Relaxed structures: AgAlGeSe4

One point defect at a time was put into AgAlGeSe4: Ge vacancy; Ag-on-Ge antisite; Ag-on-Se antisite. The perfect cell has 35 atoms. Its lattice was held, and the atoms relaxed.

AgAlGeSe4 (I-4), relaxed in r2SCAN+D3(BJ)-ATM:
{"group": "I-4", "cell": {"a": 5.803, "c": 10.369}, "sites": [["Ag", "2a", 0, 0, 0], ["Al", "2d", 0, 0.5, 0.75], ["Ge", "2b", 0, 0, 0.5], ["Se", "8g", 0.2239, 0.2363, 0.3614]]}

A neutral Ge vacancy in AgAlGeSe4 (I-4), 35-atom cell, relaxed in r2SCAN:
{"group": "I-4", "cell": {"a": 13.087, "c": 10.404}, "sites": [["Ag", "2a", 0, 0, 0], ["Ag", "8g", 0.1144, 0.3281, 0.4989], ["Al", "2c", 0, 0.5, 0.25], ["Al", "8g", 0.0954, 0.8235, 0.756], ["Ge", "8g", 0.106, 0.3045, 0.986], ["Se", "8g", 0.03, 0.6629, 0.838], ["Se", "8g", 0.0379, 0.0841, 0.6544], ["Se", "8g", 0.043, 0.1756, 0.1221], ["Se", "8g", 0.056, 0.6482, 0.3736], ["Se", "8g", 0.2409, 0.7493, 0.6419]]}

A neutral Ge vacancy in AgAlGeSe4 (I-4), 35-atom cell, relaxed in PBEsol:
{"group": "I-4", "cell": {"a": 12.765, "c": 10.461}, "sites": [["Ag", "2a", 0, 0, 0], ["Ag", "8g", 0.1135, 0.6727, 0.5063], ["Al", "2d", 0, 0.5, 0.75], ["Al", "8g", 0.0949, 0.1764, 0.2445], ["Ge", "8g", 0.1039, 0.6974, 0.0122], ["Se", "8g", 0.0339, 0.8262, 0.8724], ["Se", "8g", 0.0341, 0.3425, 0.1601], ["Se", "8g", 0.0421, 0.9154, 0.3514], ["Se", "8g", 0.0577, 0.3462, 0.6298], ["Se", "8g", 0.2467, 0.2532, 0.3534]]}

A neutral Ge vacancy in AgAlGeSe4 (I-4), 35-atom cell, relaxed in r2SCAN+D3(BJ)-ATM:
{"group": "I-4", "cell": {"a": 12.977, "c": 10.369}, "sites": [["Ag", "2d", 0, 0.5, 0.75], ["Ag", "8g", 0.1119, 0.8225, 0.2545], ["Al", "2a", 0, 0, 0], ["Al", "8g", 0.0964, 0.3235, 0.5052], ["Ge", "8g", 0.1052, 0.8041, 0.7361], ["Se", "8g", 0.031, 0.1619, 0.5872], ["Se", "8g", 0.0383, 0.5849, 0.4024], ["Se", "8g", 0.0406, 0.6758, 0.8736], ["Se", "8g", 0.0563, 0.1496, 0.1235], ["Se", "8g", 0.2433, 0.2489, 0.392]]}

A neutral Ag-on-Ge antisite in AgAlGeSe4 (I-4), 35-atom cell, spin-polarized, relaxed in r2SCAN:
{"group": "I-4", "cell": {"a": 13.087, "c": 10.404}, "sites": [["Ag", "2a", 0, 0, 0], ["Ag", "2b", 0, 0, 0.5], ["Ag", "8g", 0.094, 0.2833, 0.5098], ["Al", "2c", 0, 0.5, 0.25], ["Al", "8g", 0.0951, 0.797, 0.7595], ["Ge", "8g", 0.1011, 0.3051, 0.0001], ["Se", "8g", 0.041, 0.6452, 0.871], ["Se", "8g", 0.055, 0.135, 0.6661], ["Se", "8g", 0.0553, 0.1656, 0.1329], ["Se", "8g", 0.0589, 0.6508, 0.3612], ["Se", "8g", 0.2405, 0.2588, 0.8645]]}

A neutral Ag-on-Ge antisite in AgAlGeSe4 (I-4), 35-atom cell, spin-polarized, relaxed in PBEsol (doubtful):
{"group": "I-4", "cell": {"a": 12.765, "c": 10.461}, "sites": [["Ag", "2a", 0, 0, 0], ["Ag", "2b", 0, 0, 0.5], ["Ag", "8g", 0.0948, 0.7161, 0.4898], ["Al", "2d", 0, 0.5, 0.75], ["Al", "8g", 0.0945, 0.2016, 0.2419], ["Ge", "8g", 0.1011, 0.6951, 0.0004], ["Se", "8g", 0.0417, 0.36, 0.1328], ["Se", "8g", 0.0482, 0.8349, 0.8644], ["Se", "8g", 0.058, 0.3433, 0.6402], ["Se", "8g", 0.0611, 0.8664, 0.3346], ["Se", "8g", 0.2417, 0.7472, 0.1377]]}

A neutral Ag-on-Ge antisite in AgAlGeSe4 (I-4), 35-atom cell, spin-polarized, relaxed in r2SCAN+D3(BJ)-ATM:
{"group": "I-4", "cell": {"a": 12.977, "c": 10.369}, "sites": [["Ag", "2a", 0, 0, 0], ["Ag", "2b", 0, 0, 0.5], ["Ag", "8g", 0.094, 0.2824, 0.5101], ["Al", "2c", 0, 0.5, 0.25], ["Al", "8g", 0.0951, 0.7973, 0.7598], ["Ge", "8g", 0.1012, 0.3055, 0.9999], ["Se", "8g", 0.041, 0.6436, 0.87], ["Se", "8g", 0.0537, 0.1661, 0.1334], ["Se", "8g", 0.0565, 0.134, 0.6676], ["Se", "8g", 0.0587, 0.6525, 0.3603], ["Se", "8g", 0.2406, 0.2574, 0.8636]]}

A neutral Ag-on-Se antisite in AgAlGeSe4 (I-4), 35-atom cell, relaxed in r2SCAN:
35
Lattice="-2.9262 -8.7787 5.202 2.9262 8.7787 5.202 -8.7787 2.9262 -5.202" pbc="T T T"
Al -5.91 2.958 -2.604
Se -7.524 4.385 -1.572
Se -7.434 -1.573 -1.407
Se -4.554 1.545 -1.193
Ge -8.755 -3.013 -0.056
Ge -2.998 2.894 0.005
Ag -5.96 5.778 -0.015
Ge -8.577 2.907 0.075
Ag -6.466 0.142 0.408
Se -4.249 -1.533 1.262
Se -7.386 -4.345 1.351
Se -10.038 -1.623 1.371
Se -1.567 1.6 1.396
Se -4.309 10.079 1.422
Se -4.287 4.295 1.453
Ag -6.987 2.142 2.14
Al -8.447 -0.113 2.451
Al -2.9 -0.036 2.564
Al -2.866 5.887 2.599
Se 1.51 7.079 3.592
Se -4.613 1.337 3.692
Se -7.307 4.48 3.712
Se -1.266 4.484 3.699
Se -4.618 -4.49 3.773
Se -1.309 -1.316 3.814
Se -7.102 -1.54 3.861
Ag -2.9 -2.968 5.15
Ag -2.905 2.888 5.067
Ge 0.078 5.867 5.106
Ge -5.86 -0.052 5.222
Ag 2.851 8.691 5.168
Se -4.418 -1.3 6.634
Se -1.39 1.339 6.552
Se 1.348 4.535 6.628
Al -0.122 2.965 7.715

A neutral Ag-on-Se antisite in AgAlGeSe4 (I-4), 35-atom cell, relaxed in PBEsol:
35
Lattice="-2.8543 -8.5629 5.2303 2.8543 8.5629 5.2303 -8.5629 2.8543 -5.2303" pbc="T T T"
Al -5.759 2.897 -2.63
Se -7.367 4.337 -1.603
Se -7.305 -1.447 -1.43
Se -4.451 1.42 -1.226
Ge -8.541 -2.932 -0.032
Ge -8.268 2.748 0.044
Ge -2.939 2.805 0.004
Ag -5.816 5.68 -0.047
Ag -6.408 0.297 0.33
Se -4.25 -1.48 1.256
Se -7.113 -4.201 1.396
Se -9.849 -1.585 1.43
Se -1.469 1.595 1.445
Se -4.289 4.168 1.456
Se -4.268 9.791 1.468
Ag -6.629 2.171 2.214
Al -8.201 -0.046 2.423
Al -2.826 -0.062 2.576
Al -2.826 5.735 2.625
Se -1.228 4.298 3.699
Se -4.55 -4.332 3.756
Se -6.899 -1.544 3.824
Se -1.244 -1.393 3.795
Se -4.463 1.362 3.755
Se -7.158 4.316 3.771
Ge 0.057 5.74 5.122
Ag -2.839 -2.936 5.167
Ag -2.77 2.802 5.169
Ge -5.718 -0.064 5.254
Ag 2.746 8.451 5.257
Se -1.354 1.181 6.603
Se -4.251 -1.287 6.676
Se 1.36 4.45 6.67
Al -0.131 2.875 7.731
Se -1.409 -1.579 8.813

A neutral Ag-on-Se antisite in AgAlGeSe4 (I-4), 35-atom cell, relaxed in r2SCAN+D3(BJ)-ATM:
35
Lattice="-2.9016 -8.7049 5.1847 2.9016 8.7049 5.1847 -8.7049 2.9016 -5.1847" pbc="T T T"
Al -5.86 2.934 -2.6
Se -7.473 4.36 -1.576
Se -7.384 -1.542 -1.414
Se -4.512 1.507 -1.202
Ge -8.679 -2.986 -0.051
Ge -2.979 2.865 0.003
Ag -5.914 5.742 -0.021
Ge -8.483 2.863 0.071
Ag -6.447 0.183 0.386
Se -4.238 -1.517 1.253
Se -7.302 -4.298 1.357
Se -9.969 -1.619 1.382
Se -1.542 1.602 1.406
Se -4.289 9.98 1.428
Se -4.276 4.251 1.451
Ag -6.882 2.148 2.155
Al -8.369 -0.102 2.431
Al -2.874 -0.042 2.555
Al -2.844 5.834 2.59
Se -4.6 -4.439 3.746
Se -4.569 1.339 3.687
Se -7.25 4.437 3.709
Se -1.245 4.427 3.677
Se -7.029 -1.54 3.832
Se -1.285 -1.331 3.791
Ag -2.88 -2.956 5.13
Ag -2.861 2.858 5.064
Ge 0.075 5.824 5.085
Ge -5.811 -0.057 5.206
Ag 2.817 8.616 5.169
Se -1.381 1.293 6.545
Se -4.363 -1.285 6.619
Se 1.347 4.51 6.614
Al -0.126 2.94 7.685
Se -1.411 -1.667 8.752
